Relaxed surfaces of HfTi5N4B4 (R-3m)

Miller indices refer to the conventional cell with roughly a = 3.0 Å, c = 49.3 Å. A slab's termination, or an adsorbate's site, needn't be the most stable one. Unless it was free, the lattice is the bulk crystal's, which may come from another functional.

A (0 1 -1 14) slab (20 B, 5 Hf, 20 N and 25 Ti atoms), relaxed in r2SCAN:
70
Lattice="3.0328 0 0 0 20.5506 0 0 0 24.305" pbc="T T F"
B 0 8.009 7.656
N 0 14.308 7.717
B 1.516 3.83 7.77
N 0 11.26 7.796
Ti 1.516 9.764 7.935
Ti 1.516 12.721 7.939
Hf 1.516 15.918 7.884
N 0 17.502 7.888
Ti 0 5.564 8.014
N 0 20.447 8.025
B 1.516 7.383 8.073
Ti 1.516 1.369 8.225
Ti 1.516 19.025 8.168
B 0 3.231 8.254
B 1.516 6.358 9.621
B 0 2.232 9.797
Ti 0 11.159 9.945
Ti 0 8.157 9.972
N 1.516 9.683 9.974
N 1.516 12.682 9.957
Hf 0 14.309 9.984
N 1.516 15.914 10.013
Ti 1.516 4.016 10.088
Ti 0 17.377 10.147
N 1.516 18.884 10.129
Ti 0 20.438 10.226
B 0 5.8 10.304
B 1.516 1.672 10.473
B 0 4.79 11.738
B 1.516 0.659 11.907
Ti 1.516 6.589 12.032
N 0 8.127 12.074
Ti 1.516 9.612 12.081
N 0 11.106 12.098
Ti 0 2.443 12.152
Hf 1.516 12.718 12.152
N 0 14.33 12.207
Ti 1.516 15.825 12.224
N 0 17.31 12.231
Ti 1.516 18.847 12.273
B 1.516 4.227 12.397
B 0 0.096 12.567
B 1.516 3.214 13.832
B 0 19.636 14
Ti 0 4.999 14.079
Ti 1.516 0.87 14.217
N 1.516 6.552 14.176
Ti 0 8.06 14.158
N 1.516 9.523 14.292
Hf 0 11.128 14.321
N 1.516 12.755 14.348
N 1.516 15.754 14.331
Ti 0 17.279 14.333
Ti 0 14.278 14.36
B 0 2.654 14.508
B 1.516 19.079 14.684
B 0 1.655 16.051
Ti 1.516 3.518 16.08
Ti 1.516 6.412 16.137
B 1.516 18.054 16.232
N 0 4.99 16.28
Ti 0 19.873 16.291
N 0 7.935 16.417
Hf 1.516 9.519 16.421
Ti 1.516 12.716 16.366
Ti 1.516 15.673 16.37
B 1.516 1.056 16.535
N 0 14.177 16.509
N 0 11.128 16.588
B 0 17.428 16.649

A (0 1 -1 11) slab (20 B, 5 Hf, 20 N and 25 Ti atoms), relaxed in r2SCAN with the first 28 atoms held:
70
Lattice="3.0328 0 0 1.5164 19.1009 0 0 0 26.3972" pbc="T T F"
Ti 3.033 0.943 11.4
B 1.516 2.754 11.443
B 3.033 18.233 11.356
Ti 3.033 15.925 12.036
B 1.516 17.758 12.093
N 1.516 14.396 12.157
Ti 3.033 12.942 12.322
Hf 3.033 9.831 12.534
N 1.516 11.452 12.466
N 1.516 8.211 12.602
Ti 3.033 6.721 12.746
N 1.516 5.267 12.911
B 1.516 1.905 12.975
Ti 3.033 3.738 13.032
B 1.516 16.909 13.625
B 3.033 1.43 13.712
Ti 3.033 18.72 13.668
Ti 1.516 14.601 14.305
N 3.033 13.071 14.426
B 3.033 16.433 14.361
Ti 1.516 11.617 14.59
N 3.033 10.128 14.735
Hf 1.516 8.507 14.802
N 3.033 6.887 14.87
Ti 1.516 5.397 15.014
B 3.033 0.581 15.244
N 3.033 3.943 15.179
Ti 1.516 2.414 15.3
N 1.516 17.008 7.611
Ti 3.033 18.355 7.678
N 1.516 14.075 7.793
Ti 3.033 15.565 7.926
N 1.516 10.905 7.985
Hf 3.033 12.524 7.982
N 1.516 7.9 8.333
Ti 3.033 9.361 8.347
B 1.516 4.647 8.54
Ti 3.033 6.431 8.625
B 3.033 4.068 9.027
B 3.033 0.459 9.054
Ti 1.516 2.313 9.183
B 1.516 0.006 9.818
Ti 1.516 17.27 9.809
N 3.033 15.703 9.889
N 3.033 12.759 10.108
Ti 1.516 14.225 10.072
Hf 1.516 11.167 10.244
N 3.033 9.546 10.35
Ti 1.516 8.037 10.483
B 3.033 3.231 10.701
N 3.033 6.566 10.654
Ti 1.516 5.051 10.818
B 3.033 15.602 15.908
Ti 1.516 17.418 15.91
B 1.516 0.132 15.982
Ti 3.033 13.185 16.576
Ti 3.033 10.246 16.732
N 1.516 11.712 16.685
B 1.516 15.138 16.67
Hf 3.033 7.132 17.027
N 1.516 8.733 17.082
Ti 3.033 4.039 17.165
N 1.516 5.567 17.242
Ti 3.033 1.185 17.443
N 1.516 2.655 17.482
B 3.033 18.469 17.627
Ti 3.033 16.26 18.152
B 1.516 17.957 18.189
B 1.516 14.328 18.304
B 3.033 14.059 18.696
